Relaxed point defects in B2PAs (P-4m2)

Each is one defect in a periodic cell, named by the atoms that it adds and removes. Nearby atoms may have rearranged, and its site needn't be the most stable one. Unless it was free, the lattice is the bulk crystal's, which may come from another functional.

One interstitial As atom (As19B36P18, charge -3), relaxed in r2SCAN+rVV10:
73
Lattice="0 9.8661 0 9.8661 -3.2887 0 3.2887 3.2887 -9.312" pbc="T T T"
B 9.935 3.295 -9.304
B 6.524 9.852 -9.31
B 6.955 3.237 -9.011
P 9.862 1.639 -8.196
P 3.38 4.937 -8.24
P 9.906 4.958 -8.177
P 3.3 8.235 -8.195
P 6.552 8.217 -8.234
P 9.84 8.23 -8.199
P 3.256 11.514 -8.202
P 6.565 11.456 -8.187
P 6.787 4.517 -7.61
B 8.198 1.618 -7.11
B 11.535 1.645 -7.121
B 11.538 4.951 -7.093
B 4.934 8.207 -7.102
B 8.193 8.214 -7.107
B 11.484 8.219 -7.091
B 4.904 11.509 -7.098
B 4.951 4.884 -6.985
B 8.434 4.962 -6.899
As 11.492 0.007 -5.876
As 11.51 3.286 -5.884
As 4.948 6.587 -5.859
As 11.5 6.587 -5.855
As 4.913 9.857 -5.87
As 8.199 9.866 -5.883
As 8.241 3.24 -5.838
As 4.874 3.251 -5.801
As 8.265 6.626 -5.814
B 9.822 0.017 -4.694
B 9.848 3.244 -4.686
B 3.293 6.597 -4.666
B 6.589 6.6 -4.657
B 3.272 9.87 -4.652
B 6.557 9.87 -4.652
B 3.24 3.262 -4.615
B 6.562 3.28 -4.637
B 9.874 6.601 -4.615
As 9.84 -1.594 -3.472
As 9.837 1.666 -3.487
As 6.564 4.95 -3.472
As 9.812 4.888 -3.509
As 3.262 4.959 -3.465
As 3.254 1.627 -3.419
As 6.553 1.645 -3.428
As 3.257 8.231 -3.428
As 6.555 8.235 -3.428
B 1.597 1.696 -2.251
B 4.925 4.966 -2.252
B 1.578 5.058 -2.295
B 1.549 8.159 -2.289
B 8.206 -1.624 -2.212
B 4.902 1.645 -2.177
B 8.212 1.653 -2.221
B 8.187 4.932 -2.232
B 4.909 8.235 -2.184
P 1.147 9.767 -1.438
P 4.912 3.342 -1.154
P 1.576 3.521 -1.233
P 5.015 0.001 -1.053
P 8.257 0.017 -1.11
P 8.193 3.303 -1.128
P 1.604 6.604 -1.136
P 4.878 6.588 -1.121
P 8.138 6.577 -1.116
As 2.54 1.48 -0.305
B 3.228 3.502 -0.213
B 0.029 3.34 -0.015
B 6.545 3.305 -0.002
B 9.837 3.306 -0.005
B 9.736 6.545 -0.015
B 6.504 6.581 -0.012

One interstitial As atom (As19B36P18, charge +2, atomic moments summing to 0.5 μB), loosely relaxed in r2SCAN+rVV10:
73
Lattice="0 9.8661 0 9.8661 -3.2887 0 3.2887 3.2887 -9.312" pbc="T T T"
B 6.576 3.261 -9.252
B 3.305 6.626 -9.263
B 9.878 6.574 -9.265
B 13.149 9.778 -9.306
B 3.299 9.856 -9.283
B 6.584 9.866 -9.269
B 9.766 3.295 -9.229
B 6.681 6.586 -9.217
B 9.833 9.845 -9.25
P 3.31 8.246 -8.157
P 3.29 11.472 -8.152
P 9.825 1.634 -8.144
As 3.294 4.898 -8.099
P 6.605 4.911 -8.143
P 9.855 4.938 -8.14
P 6.604 8.237 -8.136
P 9.859 8.208 -8.141
P 6.572 11.501 -8.146
B 8.193 1.648 -7.053
B 11.514 4.903 -7.067
B 4.95 8.212 -7.055
B 11.507 8.207 -7.058
B 4.928 11.502 -7.053
B 11.427 1.652 -7.011
B 5.018 4.927 -6.993
B 8.228 4.903 -7.045
B 8.228 8.216 -7.034
As 11.513 -0.004 -5.853
As 11.531 6.547 -5.861
As 8.194 9.882 -5.857
As 4.948 3.272 -5.822
As 8.223 3.273 -5.811
As 11.498 3.284 -5.808
As 4.951 6.58 -5.821
As 8.197 6.551 -5.849
As 4.93 9.864 -5.833
B 9.847 0.049 -4.698
B 9.859 6.462 -4.694
B 6.576 0.01 -4.623
B 3.282 3.303 -4.634
B 6.574 3.283 -4.614
B 9.861 3.269 -4.59
B 3.3 6.577 -4.634
B 6.587 6.569 -4.607
B 3.285 9.851 -4.623
As 9.828 8.192 -3.729
As 3.307 1.65 -3.45
As 9.869 1.611 -3.383
As 6.561 1.651 -3.421
As 3.315 4.943 -3.433
As 6.576 4.921 -3.413
As 9.864 4.905 -3.387
As 3.299 8.209 -3.423
As 6.553 8.228 -3.442
B 4.922 1.644 -2.178
B 8.187 1.676 -2.192
B 4.94 4.932 -2.185
B 8.203 4.906 -2.186
B 1.688 4.96 -2.196
B 1.665 8.19 -2.195
B 4.933 8.217 -2.178
B 1.727 1.575 -2.124
B 8.145 8.151 -2.132
P 9.875 -1.128 -1.557
P 4.895 -0.005 -1.086
P 4.971 3.292 -1.085
P 8.225 3.289 -1.075
P 8.174 6.491 -1.053
P 1.662 6.575 -1.08
P 4.931 6.569 -1.082
P 1.68 9.774 -1.057
P 8.046 0.121 -1.046
P 1.848 3.41 -1.047

As in place of one B atom (As19B35P18, charge +2), loosely relaxed in r2SCAN+rVV10:
72
Lattice="0 9.8661 0 9.8661 -3.2887 0 3.2887 3.2887 -9.312" pbc="T T T"
B 9.873 3.292 -9.311
B 13.148 3.291 -9.308
B 13.139 6.575 -9.299
B 9.878 9.869 -9.304
B 13.141 9.858 -9.303
P 9.861 1.657 -8.21
P 3.288 4.928 -8.202
P 6.603 4.946 -8.218
P 9.871 4.931 -8.196
P 3.286 8.218 -8.188
P 6.579 8.219 -8.196
P 9.848 8.205 -8.214
P 3.278 11.508 -8.195
P 6.598 11.494 -8.218
B 8.227 1.643 -7.092
B 11.499 1.676 -7.12
B 8.233 4.936 -7.093
B 11.512 4.929 -7.089
B 4.953 4.97 -7.131
B 4.931 8.219 -7.093
B 8.217 8.215 -7.091
B 11.489 8.179 -7.117
B 4.945 11.47 -7.129
As 11.3 -0.007 -6.005
As 5.149 3.287 -6.02
As 8.263 3.29 -5.873
As 11.513 3.289 -5.862
As 4.952 6.581 -5.865
As 8.226 6.575 -5.87
As 11.493 6.565 -5.861
As 4.934 9.859 -5.867
As 8.185 9.863 -5.872
As 3.295 3.291 -4.658
B 3.299 6.608 -4.673
B 6.589 6.582 -4.658
B 9.859 6.571 -4.652
B 3.281 9.833 -4.676
B 6.562 9.861 -4.651
B 9.812 -0.004 -4.634
B 6.634 3.289 -4.643
B 9.884 3.29 -4.649
As 6.585 1.636 -3.454
As 6.595 4.942 -3.459
As 9.855 -1.658 -3.448
As 9.86 1.649 -3.45
As 9.867 4.931 -3.446
As 3.291 8.221 -3.437
As 6.582 8.219 -3.449
As 3.283 1.445 -3.303
As 3.292 5.132 -3.294
B 8.218 -1.645 -2.217
B 1.6 1.632 -2.182
B 4.968 1.631 -2.191
B 8.221 1.643 -2.218
B 1.601 4.944 -2.18
B 4.983 4.946 -2.192
B 8.224 4.93 -2.219
B 1.635 8.22 -2.214
B 4.945 8.222 -2.219
P 1.63 -0.018 -1.097
P 4.954 -0.012 -1.106
P 8.225 -0.002 -1.123
P 1.644 3.287 -1.107
P 4.937 3.287 -1.12
P 8.22 3.286 -1.124
P 1.626 6.589 -1.096
P 4.958 6.587 -1.106
P 8.222 6.573 -1.122
B 3.293 -0.001 -0.003
B 3.295 3.297 -0.009
B 6.576 3.278 -0.008
B 3.296 6.567 -0.007

As in place of one B atom (As19B35P18, charge +1, atomic moments summing to 0.4 μB), loosely relaxed in r2SCAN+rVV10:
72
Lattice="0 9.8661 0 9.8661 -3.2887 0 3.2887 3.2887 -9.312" pbc="T T T"
B 13.14 6.579 -9.298
B 9.877 9.872 -9.305
B 13.141 9.856 -9.294
P 9.864 1.663 -8.212
P 3.288 4.938 -8.201
P 6.601 4.948 -8.22
P 9.872 4.932 -8.196
P 3.284 8.221 -8.187
P 6.578 8.221 -8.198
P 9.848 8.203 -8.217
P 3.274 11.507 -8.185
P 6.596 11.494 -8.214
B 8.228 1.643 -7.093
B 11.492 1.692 -7.135
B 8.231 4.935 -7.094
B 11.511 4.936 -7.084
B 4.955 4.975 -7.134
B 4.932 8.226 -7.092
B 8.216 8.218 -7.092
B 11.478 8.186 -7.122
B 4.945 11.478 -7.126
As 11.253 0.02 -6.063
As 5.152 3.301 -6.03
As 8.264 3.289 -5.871
As 11.522 3.292 -5.864
As 4.95 6.583 -5.868
As 8.228 6.577 -5.871
As 11.498 6.579 -5.856
As 4.921 9.868 -5.863
As 8.18 9.863 -5.868
As 3.267 3.245 -4.666
B 9.891 3.291 -4.651
B 3.303 6.593 -4.669
B 6.589 6.584 -4.66
B 3.279 9.832 -4.659
B 6.552 9.865 -4.651
B 9.808 0 -4.646
B 6.63 3.291 -4.649
B 9.861 6.575 -4.649
As 6.582 1.641 -3.452
As 9.868 1.647 -3.451
As 6.596 4.941 -3.459
As 9.867 -1.648 -3.447
As 9.872 4.932 -3.445
As 3.291 8.211 -3.442
As 6.581 8.222 -3.448
As 3.302 5.109 -3.306
As 3.301 1.397 -3.236
B 8.224 -1.642 -2.219
B 1.602 1.622 -2.168
B 4.98 1.619 -2.173
B 8.224 1.643 -2.222
B 1.613 4.941 -2.185
B 4.983 4.943 -2.196
B 8.226 4.932 -2.219
B 1.639 8.217 -2.211
B 4.944 8.219 -2.218
P 1.627 -0.02 -1.09
P 4.958 -0.013 -1.102
P 8.226 0 -1.123
P 1.644 3.288 -1.112
P 4.943 3.286 -1.126
P 8.22 3.286 -1.123
P 1.629 6.584 -1.096
P 4.963 6.582 -1.11
P 8.225 6.577 -1.121
B 3.293 -0.004 0
B 6.581 0 0.001
B 9.861 0.005 0.001
B 3.299 3.298 -0.015
B 6.571 3.278 -0.009
B 3.302 6.567 -0.01

P in place of one B atom (As36B71P37, charge +2), relaxed in r2SCAN+rVV10:
144
Lattice="0 9.8661 -9.312 9.8661 0 -9.312 -9.8661 0 -9.312" pbc="T T T"
B 0 6.576 -23.272
As -0.001 4.931 -22.068
As -3.283 8.222 -22.071
As -0.001 8.221 -22.067
As 3.282 8.221 -22.072
B -1.646 4.94 -20.849
B 1.646 4.94 -20.85
B -4.925 8.219 -20.846
B -1.643 8.223 -20.844
B 1.643 8.223 -20.845
B 4.925 8.219 -20.846
P -1.658 3.301 -19.744
P 1.657 3.301 -19.744
P -4.927 6.575 -19.745
P -1.645 6.581 -19.744
P 1.644 6.581 -19.745
P 4.927 6.576 -19.745
B 0 3.332 -18.642
B -3.286 6.579 -18.624
B 0 6.589 -18.628
B 3.286 6.579 -18.625
P -3.291 4.938 -17.503
P 3.29 4.938 -17.504
P -0.001 4.959 -17.497
P -6.564 8.208 -17.503
P -3.284 8.221 -17.504
P 0 8.226 -17.504
P 3.284 8.221 -17.505
P 6.565 8.209 -17.504
P -0.001 1.805 -17.392
B -1.676 1.655 -16.375
B 1.675 1.654 -16.375
B -4.934 4.933 -16.404
B -1.648 4.94 -16.402
B 1.647 4.939 -16.403
B 4.933 4.933 -16.405
B -8.19 8.212 -16.375
B -4.925 8.22 -16.399
B -1.642 8.222 -16.403
B 1.643 8.223 -16.403
B 4.925 8.22 -16.4
B 8.191 8.212 -16.375
As -1.643 0 -15.161
As 1.642 0 -15.16
As -4.933 3.293 -15.178
As -1.651 3.311 -15.157
As 1.65 3.311 -15.157
As 4.933 3.293 -15.178
As -8.216 6.556 -15.157
As -4.934 6.573 -15.178
As -1.645 6.583 -15.176
As 1.646 6.583 -15.177
As 4.934 6.573 -15.179
As 8.214 6.556 -15.157
B -3.295 0 -13.965
B 0 0 -13.958
B 3.294 0 -13.965
B -6.576 3.297 -13.975
B -3.298 3.291 -13.961
B 0 3.29 -13.96
B 3.298 3.29 -13.962
B 6.576 3.297 -13.974
B -6.569 6.576 -13.962
B -3.291 6.568 -13.975
B 0.001 6.572 -13.972
B 3.291 6.568 -13.975
B 6.568 6.576 -13.961
As -3.282 1.646 -12.759
As -0.001 1.646 -12.755
As 3.282 1.646 -12.759
As -6.555 1.651 -12.778
As 6.554 1.651 -12.778
As -6.573 4.933 -12.758
As -3.293 4.934 -12.757
As -0.001 4.936 -12.755
As 3.293 4.934 -12.758
As 6.573 4.932 -12.757
As -3.312 8.215 -12.778
As 0 8.223 -12.775
As 3.312 8.215 -12.779
B -8.212 1.674 -11.561
B 8.212 1.676 -11.561
B -1.654 8.191 -11.561
B 1.655 8.191 -11.562
B -4.926 1.647 -11.534
B -1.643 1.643 -11.532
B 1.643 1.643 -11.533
B 4.925 1.648 -11.534
B -4.933 4.933 -11.532
B -1.646 4.926 -11.537
B 1.646 4.925 -11.538
B 4.933 4.933 -11.532
P -8.061 -0.001 -10.543
P 8.059 0 -10.544
P -4.905 0 -10.438
P -1.64 0 -10.432
P 1.639 0 -10.433
P 4.904 0 -10.439
P -4.927 3.29 -10.433
P -1.645 3.286 -10.431
P 1.644 3.285 -10.432
P 4.926 3.29 -10.433
P -1.657 6.566 -10.432
P 1.658 6.565 -10.432
B -6.534 -0.001 -9.295
B -3.276 0 -9.307
B 0 0 -9.312
B 3.275 0 -9.308
B 6.532 0 -9.295
B -6.57 3.295 -9.312
B -3.287 3.286 -9.311
B 0 3.277 -9.316
B 3.286 3.287 -9.312
B 6.569 3.296 -9.312
B 0 6.534 -9.329
B -3.297 6.57 -9.312
B 3.297 6.57 -9.312
P -3.284 1.645 -8.192
P -0.001 1.64 -8.192
P 3.284 1.645 -8.193
P -6.565 1.656 -8.191
P 6.564 1.657 -8.192
P -3.29 4.927 -8.191
P -0.001 4.906 -8.185
P 3.29 4.928 -8.191
P 0 8.06 -8.08
B -4.925 1.645 -7.087
B -1.642 1.643 -7.091
B 1.642 1.644 -7.092
B 4.924 1.646 -7.088
B -1.647 4.926 -7.089
B 1.647 4.927 -7.09
As -4.935 0 -5.868
As -1.645 0 -5.868
As 1.645 0.001 -5.869
As 4.935 0 -5.868
As -1.646 3.283 -5.864
As 1.645 3.284 -5.864
B -3.289 0 -4.664
B 0.001 0 -4.666
B 3.289 0 -4.664
B 0 3.294 -4.659
As 0 1.643 -3.463
P 0 -0.001 -0.001

B in place of one As atom (As35B73P36, charge -2), relaxed in r2SCAN+rVV10:
144
Lattice="0 9.8661 -9.312 9.8661 0 -9.312 -9.8661 0 -9.312" pbc="T T T"
B 0.001 6.61 -23.269
As 0.001 4.949 -22.073
As -3.278 8.231 -22.071
As 3.279 8.231 -22.071
As 0.001 8.29 -22.08
B -1.643 4.935 -20.844
B 1.645 4.935 -20.843
B -4.925 8.222 -20.846
B -1.63 8.228 -20.843
B 1.632 8.228 -20.842
B 4.928 8.223 -20.847
P -1.645 3.289 -19.743
P 1.647 3.288 -19.742
P -4.932 6.577 -19.741
P -1.641 6.582 -19.746
P 1.643 6.582 -19.745
P 4.934 6.578 -19.742
B 0.001 0.004 -18.62
B 0.001 3.285 -18.62
B -6.581 6.58 -18.62
B -3.283 6.574 -18.621
B 0.001 6.573 -18.619
B 3.285 6.574 -18.62
B 0.001 9.862 -18.634
P 0.002 1.645 -17.492
P -3.282 4.926 -17.496
P 0.001 4.927 -17.494
P 3.283 4.926 -17.496
P -6.583 8.228 -17.496
P -3.282 8.227 -17.511
P 0.002 8.225 -17.507
P 3.283 8.228 -17.511
P 6.585 8.229 -17.497
B -1.648 1.645 -16.39
B 1.65 1.645 -16.389
B -4.936 4.928 -16.406
B -1.637 4.909 -16.382
B 1.639 4.909 -16.382
B 4.937 4.928 -16.406
B -8.227 8.246 -16.381
B -4.929 8.226 -16.405
B -1.64 8.216 -16.402
B 1.643 8.216 -16.401
B 4.932 8.226 -16.406
B 8.23 8.246 -16.382
As -4.925 3.288 -15.174
As 4.925 3.287 -15.174
As -8.225 6.587 -15.173
As -4.933 6.576 -15.179
As -1.639 6.568 -15.174
As 1.642 6.567 -15.174
As 4.934 6.577 -15.179
As 8.227 6.587 -15.174
As -1.643 9.864 -15.176
As 1.646 9.864 -15.175
As -1.601 0.027 -15.13
As 1.603 0.027 -15.129
As -1.601 3.263 -15.129
As 1.604 3.263 -15.128
B -3.279 0.011 -13.971
B 3.282 0.012 -13.971
B -6.572 3.288 -13.969
B -3.28 3.277 -13.971
B 3.282 3.277 -13.97
B 6.574 3.288 -13.97
B 0.001 6.544 -13.957
B -6.577 6.583 -13.967
B -3.287 6.572 -13.967
B 3.29 6.572 -13.967
B 6.579 6.583 -13.967
B 0.002 9.86 -13.966
B 0.001 0.208 -13.815
B 0.001 3.082 -13.814
As -6.559 1.644 -12.757
As 6.561 1.644 -12.757
As -6.574 4.935 -12.759
As -3.279 4.924 -12.759
As 0.001 4.866 -12.767
As 3.28 4.925 -12.76
As 6.575 4.935 -12.759
As -3.29 8.22 -12.759
As 0.001 8.206 -12.76
As 3.292 8.22 -12.759
As -3.22 1.644 -12.75
B 0.001 1.644 -12.748
As 3.221 1.644 -12.749
B -1.451 1.645 -11.664
B 1.451 1.644 -11.665
B -8.214 1.644 -11.534
B -4.9 1.644 -11.544
B 4.902 1.645 -11.544
B 8.217 1.645 -11.535
B -4.926 4.932 -11.534
B -1.631 4.927 -11.531
B 1.633 4.927 -11.53
B 4.927 4.932 -11.535
B -1.643 8.22 -11.532
B 1.645 8.22 -11.531
P -1.617 0.033 -10.473
P 1.619 0.034 -10.473
P -1.617 3.256 -10.474
P 1.618 3.256 -10.473
P -8.219 0 -10.43
P -4.923 0.003 -10.435
P 4.925 0.005 -10.435
P 8.221 0.001 -10.431
P -4.923 3.285 -10.435
P 4.924 3.285 -10.435
P -1.641 6.573 -10.434
P 1.643 6.572 -10.433
B -6.57 0.002 -9.312
B -3.265 0.007 -9.331
B 3.267 0.007 -9.332
B 6.572 0.004 -9.312
B -6.57 3.286 -9.312
B -3.265 3.281 -9.332
B 0 3.292 -9.322
B 3.266 3.281 -9.332
B 6.572 3.286 -9.313
B -3.283 6.581 -9.309
B 0.001 6.582 -9.307
P -6.581 1.644 -8.188
P -3.284 1.644 -8.199
P 0.001 1.644 -8.202
P 3.284 1.645 -8.199
P 6.582 1.645 -8.187
P -3.282 4.927 -8.2
P 0.001 4.93 -8.195
P 3.283 4.926 -8.199
P 0.001 8.227 -8.182
B -4.929 1.644 -7.094
B -1.64 1.644 -7.094
B 1.641 1.644 -7.093
B 4.93 1.644 -7.094
B -1.641 4.938 -7.09
B 1.643 4.938 -7.089
As -4.94 0.002 -5.862
As 4.942 0.002 -5.862
As -1.645 3.29 -5.864
As 1.647 3.291 -5.864
B -3.29 0.001 -4.658
B 3.294 0 -4.657
B 0.001 3.294 -4.655
As 0.001 1.643 -3.446

B in place of one P atom (As36B73P35, charge -2), relaxed in r2SCAN+rVV10:
144
Lattice="0 9.8661 -9.312 9.8661 0 -9.312 -9.8661 0 -9.312" pbc="T T T"
B 0 6.574 -23.278
B -3.268 9.864 -23.291
B -0.002 9.864 -23.293
As 0 4.932 -22.062
As -3.284 8.222 -22.076
As -0.001 8.228 -22.078
As 3.283 8.224 -22.078
B -1.646 4.911 -20.834
B 1.648 4.913 -20.835
B -4.928 8.222 -20.846
B -1.642 8.212 -20.844
B 1.64 8.213 -20.845
B 4.927 8.222 -20.847
P -1.614 3.271 -19.713
P 1.615 3.273 -19.715
P -4.933 6.575 -19.743
P -1.639 6.565 -19.742
P 1.638 6.566 -19.743
P 4.932 6.576 -19.744
P -4.939 9.865 -19.741
P -1.644 9.862 -19.748
P 1.642 9.863 -19.748
B -6.58 6.582 -18.623
B -3.287 6.571 -18.622
B 0 6.556 -18.61
B 3.286 6.573 -18.624
B 6.578 6.58 -18.624
B -3.29 9.864 -18.626
B -0.001 9.862 -18.623
B 3.287 9.865 -18.627
B 0 0.127 -18.545
B 0.001 3.16 -18.543
B -0.001 1.644 -17.515
P -3.283 4.924 -17.504
P 0.001 4.883 -17.516
P 3.284 4.925 -17.505
P -6.584 8.228 -17.504
P -3.29 8.219 -17.504
P -0.001 8.214 -17.504
P 3.288 8.219 -17.504
P 6.581 8.227 -17.504
B -1.51 1.646 -16.504
B 1.509 1.647 -16.505
B -4.93 4.932 -16.404
B -1.636 4.924 -16.402
B 1.638 4.925 -16.403
B 4.931 4.931 -16.404
B -8.23 8.234 -16.403
B -4.937 8.225 -16.404
B -1.645 8.22 -16.399
B 1.644 8.22 -16.399
B 4.935 8.224 -16.403
B 8.228 8.231 -16.403
As -1.631 0.037 -15.212
As 1.625 0.04 -15.213
As -4.922 3.287 -15.177
As -1.629 3.253 -15.211
As 1.629 3.254 -15.211
As 4.923 3.286 -15.176
As -8.224 6.59 -15.181
As -4.933 6.578 -15.177
As -1.643 6.568 -15.18
As 1.644 6.568 -15.18
As 4.934 6.577 -15.177
As 8.223 6.588 -15.18
B 3.265 -0.001 -13.982
B -6.569 3.287 -13.969
B -3.268 3.292 -13.979
B 0 3.292 -13.981
B 3.268 3.292 -13.979
B 6.571 3.286 -13.969
B -6.58 6.575 -13.97
B -3.287 6.583 -13.969
B 0.001 6.582 -13.967
B 3.288 6.582 -13.968
B 6.581 6.572 -13.968
As -6.58 1.644 -12.754
As -3.286 1.645 -12.769
As 0 1.645 -12.771
As 3.287 1.645 -12.77
As 6.581 1.644 -12.754
As -6.575 4.931 -12.757
As -3.286 4.935 -12.764
As 0.001 4.93 -12.766
As 3.287 4.934 -12.763
As 6.577 4.929 -12.755
As -3.29 8.227 -12.756
As 0 8.224 -12.75
As 3.29 8.226 -12.756
B -8.219 1.643 -11.523
B -4.928 1.643 -11.535
B -1.642 1.643 -11.538
B 1.642 1.644 -11.539
B 4.928 1.643 -11.536
B 8.22 1.642 -11.523
B -4.929 4.931 -11.533
B -1.641 4.939 -11.534
B 1.643 4.939 -11.533
B 4.93 4.929 -11.532
B -1.647 8.238 -11.523
B 1.647 8.238 -11.523
P -8.251 0.012 -10.403
P 4.937 -0.001 -10.43
P 8.25 0.011 -10.402
P -4.937 3.286 -10.43
P -1.643 3.289 -10.436
P 1.643 3.289 -10.436
P 4.94 3.285 -10.428
P -1.639 6.585 -10.43
P 1.639 6.585 -10.43
B -6.586 0.009 -9.314
B 6.583 0.007 -9.314
B -6.585 3.28 -9.314
B -3.289 3.288 -9.314
B 0 3.291 -9.311
B 3.289 3.289 -9.314
B 6.585 3.278 -9.312
B -0.001 6.597 -9.298
P -6.622 1.644 -8.182
P -3.293 1.643 -8.193
P 0 1.643 -8.193
P 3.293 1.643 -8.193
P 6.62 1.641 -8.182
P -3.288 4.933 -8.192
P 0 4.939 -8.192
P 3.289 4.934 -8.192
P -0.002 8.269 -8.204
B -4.951 1.646 -7.103
B -1.646 1.645 -7.089
B 1.646 1.645 -7.089
B 4.95 1.646 -7.102
B -1.644 4.935 -7.087
B 1.645 4.936 -7.087
As -4.945 0.007 -5.865
As -1.645 0 -5.861
As 1.645 0 -5.861
As 4.943 0.006 -5.866
As -1.645 3.289 -5.861
As 1.646 3.29 -5.861
B -3.296 0.003 -4.658
B 0.001 0.001 -4.651
B 3.296 0.003 -4.657
B 0.001 3.287 -4.65
As 0 1.643 -3.438
